Relaxed point defects in Tm3GaO6 (Cmc21)

Each is one defect in a periodic cell, named by the atoms that it adds and removes. Nearby atoms may have rearranged, and its site needn't be the most stable one. Unless it was free, the lattice is the bulk crystal's, which may come from another functional.

One interstitial Ru atom (Ga8O48RuTm24, charge +2), loosely relaxed in r2SCAN:
81
Lattice="-8.6753 0 5.3187 -8.6753 0 -5.3187 0 -10.8742 0" pbc="T T T"
O -8.776 -10.427 -4.721
O -10.06 -7.939 -4.452
O -8.503 -2.313 -4.506
O -10.052 -5.193 -4.363
O -7.256 -5.245 -4.381
Tm -8.676 -6.511 -3.193
Ru -6.821 -1.416 -3.181
Tm -10.366 -9.67 -2.977
Tm -6.995 -9.575 -2.975
Tm -11.416 -4.393 -2.898
Tm -5.975 -4.364 -2.913
Ga -9.061 -2.236 -2.758
O -8.483 -0.515 -2.082
O -8.682 -8.534 -1.955
O -4.322 -5.853 -1.964
O -13.001 -5.848 -1.964
O -13.047 -3.073 -1.905
O -4.301 -3.105 -1.899
O -7.438 -2.946 -1.885
O -14.399 -8.3 -1.791
O -11.641 -8.336 -1.783
O -5.681 -8.345 -1.782
O -2.912 -8.307 -1.778
O -5.728 -0.319 -1.798
O -14.322 -0.125 -1.779
O -10.072 -5.662 -1.718
O -7.265 -5.656 -1.715
O -11.522 -0.2 -1.733
O -2.887 -0.157 -1.706
O -10.249 -2.943 -1.642
Tm -12.97 -9.763 -0.542
Tm -4.309 -9.75 -0.524
Tm -8.685 -4.39 -0.493
Tm -15.688 -1.107 -0.517
Tm -14.669 -6.571 -0.279
Tm -5.993 -6.582 -0.256
Tm -2.654 -6.552 -0.252
Tm -1.638 -1.09 -0.266
Tm -11.33 -6.6 -0.247
Tm -6.997 -1.158 -0.204
Tm -10.339 -1.121 -0.204
Ga -8.675 -8.769 -0.136
Ga -12.928 -3.347 -0.107
Ga -4.249 -3.324 -0.081
O -8.675 -10.489 0.613
O -13.02 -7.82 0.746
O -4.321 -7.802 0.735
O -12.981 -5.028 0.702
O -4.298 -5.026 0.705
O -8.654 -2.383 0.712
O -15.972 -7.983 0.83
O -7.283 -7.995 0.834
O -11.608 -10.663 0.941
O -5.722 -10.678 0.877
O -2.956 -10.673 0.928
O -10.052 -8.005 0.858
O -7.265 -5.251 0.936
O -14.349 -2.57 0.858
O -11.563 -2.567 0.908
O -5.665 -2.55 0.857
O -2.849 -2.55 0.925
O -14.486 -10.81 0.952
O -10.061 -5.266 0.952
Tm -8.655 -6.543 2.138
Tm -4.295 -1.106 2.123
Tm -12.803 -1.156 2.17
Tm -6.952 -9.67 2.336
Tm -10.313 -9.686 2.389
Tm -11.319 -4.335 2.423
Tm -6.011 -4.29 2.389
Ga -4.336 -7.539 2.549
Ga -8.71 -2.133 2.52
Ga -12.972 -7.544 2.558
O -8.628 -0.414 3.281
O -8.644 -8.512 3.353
O -7.304 -2.892 3.486
O -10.038 -5.633 3.614
O -7.27 -5.621 3.596
O -10.065 -2.866 3.56
Tm -8.645 -4.345 4.795
Ga -8.706 -8.73 5.167

One interstitial Ru atom (Ga8O48RuTm24, charge +4), loosely relaxed in r2SCAN:
81
Lattice="-8.6753 0 5.3187 -8.6753 0 -5.3187 0 -10.8742 0" pbc="T T T"
O -8.675 -10.465 -4.663
O -8.72 -2.321 -4.621
O -7.337 -8.009 -4.476
O -7.298 -5.253 -4.378
O -10.076 -5.221 -4.363
Tm -8.693 -6.536 -3.183
Tm -7.206 -9.729 -3.013
Tm -10.385 -9.728 -2.942
Tm -11.342 -4.273 -2.901
Tm -6.077 -4.31 -2.89
Ga -8.689 -2.095 -2.8
O -8.701 -8.506 -1.956
O -5.627 -8.352 -2.043
O -8.646 -0.399 -1.995
O -5.591 -10.866 -1.857
O -3.108 -10.865 -1.856
O -13.026 -5.845 -1.858
O -13.025 -3.116 -1.894
O -4.349 -3.096 -1.896
O -11.65 -8.333 -1.808
O -4.355 -5.704 -1.769
O -10.049 -2.865 -1.787
O -7.27 -2.834 -1.831
O -7.292 -5.656 -1.704
O -10.079 -5.63 -1.713
O -14.434 -0.223 -1.744
O -11.617 -0.223 -1.744
Tm -13.026 -9.811 -0.714
Tm -8.693 -4.333 -0.512
Tm -4.35 -9.677 -0.296
Tm -14.763 -6.608 -0.299
Tm -11.289 -6.608 -0.3
Tm -15.684 -1.207 -0.311
Tm -10.367 -1.207 -0.311
Tm -7.022 -1.16 -0.294
Tm -1.679 -1.16 -0.296
Tm -6.038 -6.495 -0.179
Tm -2.664 -6.495 -0.178
Ga -8.651 -8.762 -0.146
Ga -13.025 -3.522 -0.113
Ga -4.351 -3.368 -0.076
O -8.703 -10.464 0.655
O -8.656 -2.321 0.698
O -10.041 -8.009 0.843
O -7.252 -8.012 0.826
O -1.451 -8.012 0.827
O -4.352 -7.741 0.754
O -13.025 -5.232 0.822
O -4.348 -5.025 0.802
O -14.406 -2.649 0.82
O -11.644 -2.648 0.819
O -5.752 -10.713 0.909
O -2.949 -10.715 0.91
O -13.028 -8.096 0.893
O -10.078 -5.254 0.941
O -5.748 -2.557 0.855
O -2.953 -2.557 0.855
O -14.315 -10.664 0.978
O -11.736 -10.664 0.978
O -7.3 -5.223 0.957
Tm -8.684 -6.536 2.137
Tm -13.026 -1.42 2.069
Tm -4.351 -1.177 2.113
Ru -13.025 -9.672 2.288
Tm -10.171 -9.729 2.307
Tm -6.991 -9.727 2.377
Tm -11.297 -4.307 2.427
Tm -6.033 -4.274 2.417
Ga -13.026 -7.134 2.49
Ga -8.682 -2.095 2.519
Ga -4.35 -7.481 2.572
O -11.749 -8.35 3.273
O -8.728 -0.399 3.324
O -8.675 -8.506 3.364
O -5.725 -8.334 3.511
O -7.323 -2.866 3.532
O -10.103 -2.833 3.486
O -10.088 -5.656 3.615
O -7.298 -5.63 3.605
Tm -8.682 -4.332 4.806
Ga -8.728 -8.763 5.173

One interstitial Ru atom (Ga8O48RuTm24), loosely relaxed in r2SCAN:
81
Lattice="-8.6753 0 5.3187 -8.6753 0 -5.3187 0 -10.8742 0" pbc="T T T"
O -8.884 -2.42 -4.736
O -8.708 -10.494 -4.624
O -10.039 -7.987 -4.456
O -7.306 -5.458 -4.354
O -10.055 -5.254 -4.369
Tm -8.717 -6.606 -3.142
Tm -11.314 -4.254 -2.954
Ru -6.237 -1.653 -3.049
Tm -6.994 -9.808 -2.948
Tm -10.356 -9.739 -2.887
Tm -6.018 -4.464 -2.922
Ga -8.613 -1.958 -2.908
O -12.98 -5.861 -1.958
O -4.357 -5.845 -1.968
O -13.044 -3.1 -1.956
O -8.614 -8.545 -1.935
O -4.372 -3.127 -1.949
O -9.968 -2.86 -1.923
O -8.837 -0.336 -1.879
O -14.318 -8.366 -1.782
O -5.691 -8.351 -1.784
O -11.571 -8.322 -1.761
O -7.304 -5.715 -1.699
O -10.076 -5.614 -1.727
O -7.219 -2.987 -1.7
O -14.433 -0.207 -1.685
O -11.684 -0.197 -1.721
O -2.856 -10.792 -1.648
O -5.712 -0.198 -1.642
Tm -8.669 -4.319 -0.563
Tm -12.997 -9.841 -0.48
Tm -4.345 -9.696 -0.466
Tm -10.331 -1.17 -0.383
Tm -14.66 -6.681 -0.288
Tm -11.325 -6.578 -0.269
Tm -2.637 -6.526 -0.282
Tm -15.776 -1.194 -0.312
Tm -5.992 -6.568 -0.233
Ga -13.138 -3.411 -0.152
Tm -7.028 -1.127 -0.205
Tm -1.717 -1.085 -0.243
Ga -8.587 -8.757 -0.113
Ga -4.396 -3.329 -0.119
O -14.804 -2.975 0.584
O -8.552 -10.419 0.734
O -12.974 -7.848 0.749
O -4.283 -7.757 0.743
O -12.999 -5.085 0.701
O -4.354 -5.019 0.685
O -11.742 -2.573 0.716
O -8.733 -2.335 0.684
O -15.871 -8.164 0.834
O -9.975 -7.937 0.844
O -3.021 -2.517 0.833
O -11.404 -10.65 0.919
O -7.232 -7.954 0.898
O -10.063 -5.219 0.922
O -7.284 -5.218 0.927
O -5.763 -2.539 0.885
O -5.707 -10.657 0.968
O -2.966 -10.655 0.98
O -14.182 -0.112 1.014
Tm -8.654 -6.478 2.131
Tm -4.364 -1.1 2.136
Tm -12.434 -1.136 2.241
Tm -11.369 -4.301 2.341
Tm -6.974 -9.722 2.419
Tm -10.244 -9.585 2.387
Tm -6.04 -4.27 2.386
Ga -8.804 -2.011 2.491
Ga -13.003 -7.546 2.557
Ga -4.276 -7.549 2.566
O -10.449 -2.483 3.207
O -8.649 -0.341 3.349
O -8.611 -8.439 3.418
O -7.49 -2.916 3.425
O -11.54 -8.177 3.505
O -7.217 -5.646 3.604
O -10.028 -5.454 3.604
Tm -8.551 -4.372 4.891
Ga -8.672 -8.797 5.216

One interstitial Ru atom (Ga8O48RuTm24, charge -2), loosely relaxed in r2SCAN:
81
Lattice="-8.6753 0 5.3187 -8.6753 0 -5.3187 0 -10.8742 0" pbc="T T T"
O -8.939 -2.378 -4.774
O -8.653 -10.462 -4.624
O -10.009 -7.991 -4.444
O -10.02 -5.253 -4.36
O -7.281 -5.453 -4.3
Tm -8.693 -6.607 -3.134
Tm -6.868 -9.654 -3.013
Tm -10.305 -9.791 -2.884
Tm -6.014 -4.432 -2.865
Tm -11.352 -4.312 -2.946
Ga -8.63 -1.942 -2.938
Ru -6.293 -1.542 -2.936
O -12.89 -2.935 -2.119
O -9.915 -2.986 -2.007
O -8.546 -8.579 -1.947
O -12.846 -5.926 -1.93
O -4.395 -3.115 -1.928
O -14.271 -8.355 -1.793
O -11.506 -8.381 -1.753
O -5.617 -8.196 -1.849
O -8.997 -0.425 -1.808
O -11.725 -0.204 -1.809
O -2.942 -10.777 -1.746
O -10.047 -5.668 -1.704
O -7.288 -5.704 -1.657
O -7.226 -2.958 -1.657
O -14.475 -0.222 -1.687
O -4.3 -5.778 -1.633
O -5.814 -0.018 -1.586
Tm -12.99 -9.878 -0.504
Tm -4.353 -9.63 -0.529
Tm -8.65 -4.336 -0.548
Tm -10.592 -1.472 -0.544
Tm -14.549 -6.578 -0.278
Tm -2.587 -6.529 -0.292
Ga -13.448 -3.702 -0.317
Tm -15.794 -1.183 -0.267
Tm -1.749 -1.053 -0.334
Tm -11.299 -6.638 -0.232
Tm -5.931 -6.487 -0.17
Tm -7.122 -1.056 -0.215
Ga -8.506 -8.748 -0.119
Ga -4.456 -3.316 -0.097
O -8.845 -2.298 0.644
O -12.945 -8.063 0.734
O -4.238 -7.732 0.739
O -11.97 -2.812 0.653
O -3.034 -2.47 0.72
O -11.354 -10.814 0.831
O -8.461 -10.345 0.81
O -15.864 -8.084 0.771
O -9.926 -7.961 0.811
O -14.931 -2.897 0.821
O -2.923 -10.596 0.904
O -7.19 -7.901 0.904
O -10.047 -5.227 0.93
O -4.392 -4.939 0.851
O -5.831 -2.483 0.873
O -5.688 -10.573 0.957
O -7.267 -5.153 0.978
O -14.174 -0.109 1.03
O -12.913 -5.61 1.188
Tm -4.372 -1.07 2.042
Tm -8.628 -6.464 2.141
Tm -12.431 -1.243 2.158
Tm -10.27 -9.615 2.297
Tm -6.957 -9.698 2.428
Tm -11.393 -4.348 2.352
Ga -12.933 -7.314 2.473
Tm -5.999 -4.218 2.497
Ga -8.842 -1.989 2.454
Ga -4.197 -7.595 2.568
O -10.526 -2.429 3.095
O -8.638 -8.461 3.386
O -11.491 -8.096 3.42
O -7.543 -2.889 3.43
O -8.708 -0.341 3.359
O -7.229 -5.709 3.607
O -9.98 -5.412 3.621
Tm -8.479 -4.37 4.929
Ga -8.657 -8.775 5.191

One interstitial Ru atom (Ga8O48RuTm24, charge -1, atomic moments summing to 0.8 μB), loosely relaxed in r2SCAN:
81
Lattice="-8.6753 0 5.3187 -8.6753 0 -5.3187 0 -10.8742 0" pbc="T T T"
O -8.913 -2.408 -4.766
O -8.694 -10.488 -4.618
O -10.025 -7.984 -4.453
O -10.029 -5.257 -4.375
O -7.295 -5.477 -4.325
Tm -8.713 -6.609 -3.132
Tm -6.971 -9.779 -2.954
Tm -11.309 -4.255 -2.972
Ru -6.263 -1.63 -2.983
Tm -10.34 -9.749 -2.884
Tm -6.017 -4.464 -2.893
Ga -8.611 -1.936 -2.932
O -12.93 -3.011 -2.069
O -9.933 -2.892 -1.963
O -8.597 -8.551 -1.932
O -12.933 -5.872 -1.946
O -4.351 -5.848 -1.865
O -4.385 -3.127 -1.947
O -14.295 -8.358 -1.781
O -11.546 -8.331 -1.75
O -5.681 -8.317 -1.79
O -8.895 -0.348 -1.848
O -11.701 -0.182 -1.753
O -2.889 -10.787 -1.692
O -7.302 -5.723 -1.675
O -10.066 -5.618 -1.722
O -7.207 -2.988 -1.658
O -14.446 -0.211 -1.677
O -5.73 -0.138 -1.61
Tm -8.646 -4.323 -0.555
Tm -13.002 -9.851 -0.48
Tm -4.345 -9.679 -0.483
Tm -10.434 -1.287 -0.445
Tm -14.62 -6.633 -0.286
Tm -11.313 -6.582 -0.254
Tm -2.621 -6.514 -0.29
Ga -13.298 -3.591 -0.257
Tm -15.773 -1.208 -0.286
Tm -1.724 -1.067 -0.287
Tm -5.971 -6.538 -0.202
Tm -7.059 -1.1 -0.201
Ga -8.565 -8.754 -0.108
Ga -4.423 -3.317 -0.113
O -11.88 -2.665 0.642
O -4.266 -7.746 0.742
O -4.345 -4.993 0.727
O -14.867 -2.972 0.703
O -8.776 -2.318 0.668
O -8.517 -10.388 0.773
O -15.852 -8.158 0.814
O -12.962 -7.903 0.755
O -9.967 -7.943 0.837
O -3.02 -2.492 0.771
O -11.389 -10.704 0.883
O -7.222 -7.932 0.906
O -12.958 -5.217 0.853
O -10.045 -5.214 0.92
O -5.786 -2.518 0.889
O -5.702 -10.624 0.971
O -2.944 -10.632 0.951
O -7.261 -5.187 0.959
O -14.186 -0.118 1.03
Tm -8.646 -6.469 2.132
Tm -4.361 -1.085 2.105
Tm -12.434 -1.18 2.195
Tm -11.385 -4.301 2.315
Tm -6.968 -9.714 2.43
Tm -10.249 -9.602 2.355
Tm -6.003 -4.254 2.471
Ga -8.815 -1.997 2.477
Ga -4.243 -7.558 2.569
Ga -12.988 -7.504 2.552
O -10.495 -2.435 3.127
O -8.624 -8.449 3.41
O -7.514 -2.907 3.428
O -8.662 -0.339 3.36
O -11.521 -8.161 3.489
O -7.242 -5.696 3.603
O -10.023 -5.422 3.602
Tm -8.508 -4.38 4.907
Ga -8.66 -8.792 5.213

One interstitial Ru atom (Ga8O48RuTm24, charge +1, atomic moments summing to 0.9 μB), loosely relaxed in r2SCAN:
81
Lattice="-8.6753 0 5.3187 -8.6753 0 -5.3187 0 -10.8742 0" pbc="T T T"
O -8.858 -2.412 -4.709
O -8.692 -10.488 -4.631
O -10.041 -7.985 -4.449
O -7.29 -5.413 -4.361
O -10.054 -5.252 -4.365
Tm -8.704 -6.592 -3.15
Ru -6.284 -1.608 -3.106
Tm -6.997 -9.76 -2.959
Tm -10.352 -9.727 -2.888
Tm -5.972 -4.494 -2.925
Tm -11.342 -4.293 -2.945
Ga -8.72 -2.006 -2.889
O -12.97 -5.858 -1.953
O -4.355 -5.867 -1.973
O -13.06 -3.094 -1.958
O -8.613 -8.547 -1.933
O -4.359 -3.161 -1.935
O -10.025 -2.891 -1.878
O -8.801 -0.377 -1.904
O -14.318 -8.352 -1.777
O -5.687 -8.374 -1.782
O -11.575 -8.33 -1.757
O -7.25 -2.915 -1.829
O -7.286 -5.679 -1.702
O -10.068 -5.631 -1.726
O -5.75 -0.267 -1.68
O -14.42 -0.187 -1.699
O -11.665 -0.199 -1.72
O -2.866 -10.809 -1.638
Tm -8.684 -4.333 -0.554
Tm -12.981 -9.836 -0.481
Tm -4.326 -9.691 -0.465
Tm -15.787 -1.158 -0.367
Tm -10.335 -1.174 -0.369
Tm -14.656 -6.668 -0.293
Tm -11.321 -6.594 -0.27
Tm -2.638 -6.534 -0.275
Tm -5.987 -6.563 -0.228
Ga -13.108 -3.41 -0.161
Tm -1.717 -1.084 -0.235
Ga -8.591 -8.75 -0.11
Ga -4.384 -3.331 -0.109
Tm -7.043 -1.088 -0.132
O -14.742 -2.877 0.609
O -8.553 -10.42 0.725
O -12.976 -7.852 0.75
O -4.285 -7.764 0.745
O -13.017 -5.076 0.706
O -4.358 -5.022 0.692
O -11.716 -2.592 0.725
O -8.716 -2.344 0.68
O -15.888 -8.124 0.844
O -3.009 -2.522 0.846
O -11.412 -10.676 0.933
O -5.705 -10.645 0.95
O -9.982 -7.951 0.852
O -7.234 -7.95 0.897
O -10.06 -5.228 0.917
O -7.287 -5.217 0.922
O -5.767 -2.537 0.874
O -2.957 -10.654 0.984
O -14.203 -0.091 1.01
Tm -8.65 -6.482 2.132
Tm -4.353 -1.099 2.138
Tm -11.36 -4.323 2.346
Tm -12.393 -1.184 2.269
Tm -6.963 -9.691 2.417
Tm -10.251 -9.598 2.392
Tm -6.052 -4.266 2.383
Ga -8.809 -2.019 2.49
Ga -12.995 -7.567 2.558
Ga -4.273 -7.546 2.568
O -10.451 -2.489 3.211
O -8.652 -0.344 3.339
O -8.612 -8.443 3.416
O -7.496 -2.91 3.44
O -11.543 -8.198 3.522
O -7.223 -5.64 3.604
O -10.03 -5.469 3.606
Tm -8.569 -4.376 4.882
Ga -8.675 -8.786 5.216

One interstitial Ru atom (Ga8O48RuTm24, charge +3, atomic moments summing to 1 μB), loosely relaxed in r2SCAN:
81
Lattice="-8.6753 0 5.3187 -8.6753 0 -5.3187 0 -10.8742 0" pbc="T T T"
O -8.67 -10.469 -4.652
O -8.709 -2.334 -4.611
O -7.322 -8.011 -4.473
O -7.293 -5.254 -4.379
O -10.076 -5.236 -4.366
Tm -8.685 -6.544 -3.184
Tm -7.169 -9.747 -2.98
Tm -10.377 -9.742 -2.946
Tm -11.344 -4.286 -2.903
Tm -6.075 -4.288 -2.896
Ga -8.706 -2.1 -2.793
O -5.638 -8.313 -2.036
O -8.677 -0.405 -1.988
O -8.697 -8.514 -1.949
O -13.026 -5.861 -1.881
O -13.025 -3.122 -1.893
O -4.35 -3.088 -1.893
O -11.647 -8.338 -1.82
O -4.352 -5.675 -1.772
O -10.067 -2.873 -1.78
O -7.296 -2.854 -1.821
O -5.67 -0.079 -1.799
O -3.03 -0.079 -1.799
O -7.287 -5.653 -1.709
O -10.072 -5.635 -1.717
O -14.431 -0.229 -1.747
O -11.62 -0.229 -1.747
Tm -13.026 -9.813 -0.721
Tm -8.692 -4.332 -0.513
Tm -4.35 -9.729 -0.368
Tm -14.751 -6.605 -0.299
Tm -11.3 -6.605 -0.299
Tm -15.684 -1.193 -0.293
Tm -10.367 -1.191 -0.294
Tm -7.005 -1.153 -0.305
Tm -1.696 -1.153 -0.305
Tm -6.04 -6.52 -0.193
Tm -2.661 -6.52 -0.193
Ga -8.669 -8.772 -0.138
Ga -13.023 -3.47 -0.098
Ga -4.35 -3.374 -0.078
O -8.707 -10.469 0.667
O -4.351 -7.768 0.73
O -8.666 -2.333 0.707
O -13.026 -7.967 0.832
O -10.055 -8.011 0.846
O -7.267 -8.016 0.829
O -1.435 -8.016 0.829
O -13.025 -5.18 0.804
O -4.349 -5.034 0.797
O -14.407 -2.621 0.842
O -11.642 -2.619 0.843
O -5.745 -10.714 0.922
O -2.956 -10.714 0.922
O -10.082 -5.255 0.939
O -5.747 -2.567 0.858
O -2.953 -2.567 0.858
O -14.33 -10.659 0.952
O -11.722 -10.659 0.952
O -7.299 -5.236 0.953
Tm -8.691 -6.544 2.135
Tm -13.025 -1.354 2.122
Tm -4.35 -1.172 2.111
Ru -13.027 -9.567 2.178
Tm -10.208 -9.747 2.339
Tm -6.999 -9.742 2.372
Tm -11.3 -4.288 2.422
Tm -6.031 -4.286 2.416
Ga -13.026 -7.109 2.496
Ga -8.669 -2.1 2.525
Ga -4.351 -7.501 2.55
O -11.74 -8.313 3.283
O -8.698 -0.405 3.33
O -8.68 -8.513 3.37
O -5.73 -8.338 3.499
O -10.079 -2.854 3.498
O -7.309 -2.873 3.539
O -10.09 -5.654 3.61
O -7.303 -5.635 3.601
Tm -8.684 -4.332 4.805
Ga -8.709 -8.772 5.181
